Relaxed structures from a DFT study of SiClF adsorbed on Si-terminated tetragonal MoSi2(112)

They can include metastable forms and reference structures, such as a clean host or a free molecule. Learned potentials proposed many of the starting structures, and made any amorphous part.

A slab (ClFMo24Si61), relaxed in rev-vdW-DF2 with the first 48 atoms held:
87
Lattice="12.8556 0 0 -3.222 9.6417 0 0 0 25" pbc="T T F"
Si 3.178 3.18 6
Si 9.606 3.18 6
Si -0.039 6.394 6
Si 6.389 6.394 6
Si 3.172 9.608 6
Si 9.6 9.608 6
Si 5.609 2.397 6.673
Si 12.036 2.397 6.673
Si 2.392 5.611 6.673
Si 8.82 5.611 6.673
Si -0.825 8.825 6.673
Si 5.603 8.825 6.673
Mo 1.581 1.583 7.321
Mo 8.009 1.583 7.321
Mo 4.793 4.797 7.321
Mo 11.22 4.797 7.321
Mo 1.576 8.011 7.321
Mo 8.004 8.011 7.321
Si 3.982 0.769 7.968
Si 10.41 0.769 7.968
Si 0.765 3.983 7.968
Si 7.193 3.983 7.968
Si 3.977 7.197 7.968
Si 10.404 7.197 7.968
Si 3.196 3.199 8.641
Si 9.624 3.199 8.641
Si -0.02 6.413 8.641
Si 6.407 6.413 8.641
Si 3.191 9.627 8.641
Si 9.619 9.627 8.641
Mo 5.597 2.385 9.289
Mo 12.024 2.385 9.289
Mo 2.38 5.599 9.289
Mo 8.808 5.599 9.289
Mo -0.836 8.813 9.289
Mo 5.591 8.813 9.289
Si 1.57 1.571 9.937
Si 7.997 1.571 9.937
Si 4.781 4.785 9.937
Si 11.209 4.785 9.937
Si 1.564 7.999 9.937
Si 7.992 7.999 9.937
Si 4 0.787 10.609
Si 10.428 0.787 10.609
Si 0.784 4.001 10.609
Si 7.212 4.001 10.609
Si 3.995 7.215 10.609
Si 10.423 7.215 10.609
Mo 3.2 3.188 11.278
Mo 9.608 3.192 11.265
Mo -0.012 6.418 11.313
Mo 6.404 6.398 11.257
Mo 3.181 9.621 11.263
Mo 9.604 9.62 11.26
Si 5.608 8.829 11.844
Si 5.605 2.393 11.851
Si 12.033 2.397 11.855
Si 2.377 5.62 11.917
Si 8.819 5.609 11.852
Si -0.811 8.819 11.856
Si 1.548 1.582 12.705
Si 8.009 1.572 12.713
Si 4.824 4.794 12.668
Si 11.193 4.782 12.722
Si 1.602 8.024 12.695
Si 7.994 8.005 12.721
Mo 0.789 4 13.149
Mo 4.039 7.228 13.143
Mo 4.02 0.806 13.174
Mo 10.442 0.812 13.179
Mo 7.225 4.022 13.176
Mo 10.434 7.241 13.161
Si 12.769 0.005 13.856
Si 3.167 3.112 13.861
Si 9.591 3.205 13.868
Si -0.135 6.362 13.889
Si 6.403 6.401 13.854
Si 3.19 9.567 13.865
Si 5.805 2.301 14.329
Si -0.859 2.572 14.345
Si 8.833 5.715 14.343
Si 5.662 8.843 14.32
Si -0.979 9.086 14.32
Si 2.789 5.396 14.42
Si 1.239 6.393 15.817
F 1.628 7.781 16.549
Cl 0.212 5.341 17.279

A slab (ClFMo24Si61), relaxed in rev-vdW-DF2 with the first 48 atoms held:
87
Lattice="12.8556 0 0 -3.222 9.6417 0 0 0 25" pbc="T T F"
Si 3.178 3.18 6
Si 9.606 3.18 6
Si -0.039 6.394 6
Si 6.389 6.394 6
Si 3.172 9.608 6
Si 9.6 9.608 6
Si 5.609 2.397 6.673
Si 12.036 2.397 6.673
Si 2.392 5.611 6.673
Si 8.82 5.611 6.673
Si -0.825 8.825 6.673
Si 5.603 8.825 6.673
Mo 1.581 1.583 7.321
Mo 8.009 1.583 7.321
Mo 4.793 4.797 7.321
Mo 11.22 4.797 7.321
Mo 1.576 8.011 7.321
Mo 8.004 8.011 7.321
Si 3.982 0.769 7.968
Si 10.41 0.769 7.968
Si 0.765 3.983 7.968
Si 7.193 3.983 7.968
Si 3.977 7.197 7.968
Si 10.404 7.197 7.968
Si 3.196 3.199 8.641
Si 9.624 3.199 8.641
Si -0.02 6.413 8.641
Si 6.407 6.413 8.641
Si 3.191 9.627 8.641
Si 9.619 9.627 8.641
Mo 5.597 2.385 9.289
Mo 12.024 2.385 9.289
Mo 2.38 5.599 9.289
Mo 8.808 5.599 9.289
Mo -0.836 8.813 9.289
Mo 5.591 8.813 9.289
Si 1.57 1.571 9.937
Si 7.997 1.571 9.937
Si 4.781 4.785 9.937
Si 11.209 4.785 9.937
Si 1.564 7.999 9.937
Si 7.992 7.999 9.937
Si 4 0.787 10.609
Si 10.428 0.787 10.609
Si 0.784 4.001 10.609
Si 7.212 4.001 10.609
Si 3.995 7.215 10.609
Si 10.423 7.215 10.609
Mo 3.191 3.186 11.264
Mo 9.617 3.191 11.277
Mo -0.03 6.399 11.261
Mo 6.401 6.398 11.26
Mo 3.182 9.625 11.267
Mo 9.609 9.615 11.264
Si -0.828 8.826 11.847
Si 5.618 2.401 11.916
Si 12.033 2.397 11.854
Si 2.397 5.615 11.851
Si 8.799 5.63 11.851
Si 5.602 8.834 11.855
Si 1.59 1.563 12.722
Si 7.998 1.577 12.739
Si -1.585 4.786 12.669
Si 4.806 4.769 12.737
Si 1.585 7.988 12.732
Si 8.022 7.992 12.73
Mo 4.001 0.793 13.151
Mo 10.451 0.803 13.173
Mo 0.811 4.023 13.175
Mo 7.256 4.05 13.227
Mo 4.019 7.233 13.169
Mo -2.391 7.251 13.172
Si 6.428 6.369 13.838
Si 3.232 9.555 13.849
Si 3.222 3.145 13.857
Si 9.643 3.085 13.879
Si 0.014 6.361 13.862
Si 9.638 9.559 13.866
Si -0.534 2.255 14.325
Si 9.257 5.409 14.275
Si 2.625 5.513 14.334
Si -0.579 8.723 14.328
Si 5.873 8.688 14.346
Si 5.698 2.107 14.509
Si 6.825 3.716 15.679
F 5.916 4.712 16.574
Cl 8.248 3.034 17.044

A slab (ClFMo24Si61), relaxed in rev-vdW-DF2 with the first 48 atoms held:
87
Lattice="12.8556 0 0 -3.222 9.6417 0 0 0 25" pbc="T T F"
Si 3.178 3.18 6
Si 9.606 3.18 6
Si -0.039 6.394 6
Si 6.389 6.394 6
Si 3.172 9.608 6
Si 9.6 9.608 6
Si 5.609 2.397 6.673
Si 12.036 2.397 6.673
Si 2.392 5.611 6.673
Si 8.82 5.611 6.673
Si -0.825 8.825 6.673
Si 5.603 8.825 6.673
Mo 1.581 1.583 7.321
Mo 8.009 1.583 7.321
Mo 4.793 4.797 7.321
Mo 11.22 4.797 7.321
Mo 1.576 8.011 7.321
Mo 8.004 8.011 7.321
Si 3.982 0.769 7.968
Si 10.41 0.769 7.968
Si 0.765 3.983 7.968
Si 7.193 3.983 7.968
Si 3.977 7.197 7.968
Si 10.404 7.197 7.968
Si 3.196 3.199 8.641
Si 9.624 3.199 8.641
Si -0.02 6.413 8.641
Si 6.407 6.413 8.641
Si 3.191 9.627 8.641
Si 9.619 9.627 8.641
Mo 5.597 2.385 9.289
Mo 12.024 2.385 9.289
Mo 2.38 5.599 9.289
Mo 8.808 5.599 9.289
Mo -0.836 8.813 9.289
Mo 5.591 8.813 9.289
Si 1.57 1.571 9.937
Si 7.997 1.571 9.937
Si 4.781 4.785 9.937
Si 11.209 4.785 9.937
Si 1.564 7.999 9.937
Si 7.992 7.999 9.937
Si 4 0.787 10.609
Si 10.428 0.787 10.609
Si 0.784 4.001 10.609
Si 7.212 4.001 10.609
Si 3.995 7.215 10.609
Si 10.423 7.215 10.609
Mo 3.186 3.187 11.264
Mo 9.615 3.197 11.267
Mo -0.027 6.405 11.277
Mo 6.402 6.4 11.264
Mo 3.182 9.613 11.261
Mo 9.612 9.612 11.26
Si 5.605 2.398 11.847
Si 12.035 2.406 11.855
Si 2.389 5.611 11.853
Si 8.829 5.615 11.916
Si -0.845 8.844 11.851
Si 5.609 8.828 11.85
Si 1.6 1.565 12.73
Si 8.018 1.561 12.732
Si 4.801 4.777 12.722
Si 11.209 4.791 12.739
Si 1.625 8 12.669
Si 8.017 7.983 12.738
Mo 4.042 0.823 13.172
Mo 10.453 0.805 13.169
Mo 0.807 4.017 13.173
Mo 7.212 4.007 13.151
Mo 4.022 7.237 13.175
Mo -2.389 7.264 13.227
Si 9.665 3.127 13.849
Si 9.639 9.583 13.838
Si 3.216 3.132 13.866
Si -0.002 6.299 13.878
Si 6.433 6.361 13.857
Si 3.224 9.575 13.862
Si -0.549 2.261 14.346
Si 5.853 2.296 14.328
Si 2.676 5.47 14.325
Si -0.388 8.623 14.275
Si 5.832 8.73 14.335
Si 8.908 5.323 14.509
Si 10.039 6.928 15.679
F 9.133 7.925 16.577
Cl -1.391 6.241 17.041

A slab (ClFMo24Si61), relaxed in rev-vdW-DF2 with the first 48 atoms held:
87
Lattice="12.8556 0 0 -3.222 9.6417 0 0 0 25" pbc="T T F"
Si 3.178 3.18 6
Si 9.606 3.18 6
Si -0.039 6.394 6
Si 6.389 6.394 6
Si 3.172 9.608 6
Si 9.6 9.608 6
Si 5.609 2.397 6.673
Si 12.036 2.397 6.673
Si 2.392 5.611 6.673
Si 8.82 5.611 6.673
Si -0.825 8.825 6.673
Si 5.603 8.825 6.673
Mo 1.581 1.583 7.321
Mo 8.009 1.583 7.321
Mo 4.793 4.797 7.321
Mo 11.22 4.797 7.321
Mo 1.576 8.011 7.321
Mo 8.004 8.011 7.321
Si 3.982 0.769 7.968
Si 10.41 0.769 7.968
Si 0.765 3.983 7.968
Si 7.193 3.983 7.968
Si 3.977 7.197 7.968
Si 10.404 7.197 7.968
Si 3.196 3.199 8.641
Si 9.624 3.199 8.641
Si -0.02 6.413 8.641
Si 6.407 6.413 8.641
Si 3.191 9.627 8.641
Si 9.619 9.627 8.641
Mo 5.597 2.385 9.289
Mo 12.024 2.385 9.289
Mo 2.38 5.599 9.289
Mo 8.808 5.599 9.289
Mo -0.836 8.813 9.289
Mo 5.591 8.813 9.289
Si 1.57 1.571 9.937
Si 7.997 1.571 9.937
Si 4.781 4.785 9.937
Si 11.209 4.785 9.937
Si 1.564 7.999 9.937
Si 7.992 7.999 9.937
Si 4 0.787 10.609
Si 10.428 0.787 10.609
Si 0.784 4.001 10.609
Si 7.212 4.001 10.609
Si 3.995 7.215 10.609
Si 10.423 7.215 10.609
Mo 3.191 3.186 11.264
Mo 9.616 3.191 11.279
Mo -0.03 6.399 11.261
Mo 6.401 6.398 11.259
Mo 3.182 9.625 11.266
Mo 9.609 9.615 11.265
Si 2.397 5.614 11.85
Si 8.8 5.63 11.85
Si -0.828 8.827 11.846
Si 5.619 2.401 11.914
Si 12.033 2.398 11.853
Si 5.602 8.833 11.855
Si 1.591 1.564 12.723
Si 7.998 1.576 12.74
Si -1.589 4.785 12.675
Si 4.805 4.771 12.739
Si 1.585 7.988 12.73
Si 8.022 7.993 12.728
Mo 4.002 0.793 13.151
Mo 10.451 0.802 13.173
Mo 0.811 4.024 13.175
Mo 7.254 4.051 13.23
Mo 4.02 7.233 13.167
Mo -2.392 7.252 13.172
Si 6.43 6.369 13.837
Si 3.231 9.55 13.848
Si 3.225 3.147 13.856
Si 9.646 3.089 13.877
Si 0.013 6.361 13.862
Si 9.638 9.56 13.866
Si -0.535 2.257 14.324
Si 9.248 5.418 14.276
Si 2.625 5.513 14.333
Si -0.58 8.724 14.327
Si 5.873 8.686 14.346
Si 5.709 2.104 14.504
Si 6.805 3.727 15.685
F 7.951 3.225 16.715
Cl 5.611 4.942 16.883

A slab (ClFMo24Si61), relaxed in rev-vdW-DF2 with the first 48 atoms held:
87
Lattice="12.8556 0 0 -3.222 9.6417 0 0 0 25" pbc="T T F"
Si 3.178 3.18 6
Si 9.606 3.18 6
Si -0.039 6.394 6
Si 6.389 6.394 6
Si 3.172 9.608 6
Si 9.6 9.608 6
Si 5.609 2.397 6.673
Si 12.036 2.397 6.673
Si 2.392 5.611 6.673
Si 8.82 5.611 6.673
Si -0.825 8.825 6.673
Si 5.603 8.825 6.673
Mo 1.581 1.583 7.321
Mo 8.009 1.583 7.321
Mo 4.793 4.797 7.321
Mo 11.22 4.797 7.321
Mo 1.576 8.011 7.321
Mo 8.004 8.011 7.321
Si 3.982 0.769 7.968
Si 10.41 0.769 7.968
Si 0.765 3.983 7.968
Si 7.193 3.983 7.968
Si 3.977 7.197 7.968
Si 10.404 7.197 7.968
Si 3.196 3.199 8.641
Si 9.624 3.199 8.641
Si -0.02 6.413 8.641
Si 6.407 6.413 8.641
Si 3.191 9.627 8.641
Si 9.619 9.627 8.641
Mo 5.597 2.385 9.289
Mo 12.024 2.385 9.289
Mo 2.38 5.599 9.289
Mo 8.808 5.599 9.289
Mo -0.836 8.813 9.289
Mo 5.591 8.813 9.289
Si 1.57 1.571 9.937
Si 7.997 1.571 9.937
Si 4.781 4.785 9.937
Si 11.209 4.785 9.937
Si 1.564 7.999 9.937
Si 7.992 7.999 9.937
Si 4 0.787 10.609
Si 10.428 0.787 10.609
Si 0.784 4.001 10.609
Si 7.212 4.001 10.609
Si 3.995 7.215 10.609
Si 10.423 7.215 10.609
Mo 3.188 3.188 11.267
Mo 9.617 3.196 11.269
Mo -0.034 6.407 11.269
Mo 6.393 6.402 11.261
Mo 3.188 9.615 11.259
Mo 9.616 9.603 11.263
Si 5.612 2.405 11.842
Si 2.39 5.61 11.849
Si 8.8 5.633 11.82
Si 12.042 2.396 11.854
Si -0.829 8.819 11.944
Si 5.601 8.832 11.85
Si 1.612 8.024 12.646
Si 1.607 1.558 12.724
Si 8.013 1.565 12.736
Si 4.797 4.775 12.734
Si 11.249 4.776 12.711
Si 7.996 7.995 12.739
Mo 4.042 0.801 13.163
Mo 10.451 0.805 13.164
Mo 0.813 4.022 13.173
Mo 7.226 4.023 13.175
Mo 4.008 7.236 13.171
Mo 10.428 7.232 13.238
Si 0.004 6.358 13.838
Si 9.624 9.584 13.835
Si 3.212 3.116 13.877
Si 9.67 3.107 13.871
Si 6.42 6.37 13.861
Si 3.214 9.57 13.865
Si 9.079 5.409 14.239
Si -0.549 2.271 14.341
Si 5.806 2.298 14.299
Si 2.655 5.472 14.319
Si 5.811 8.737 14.333
Si -0.294 8.675 14.601
Si -2.002 7.557 15.717
F 9.801 8.303 16.699
Cl -1.304 6.001 16.943
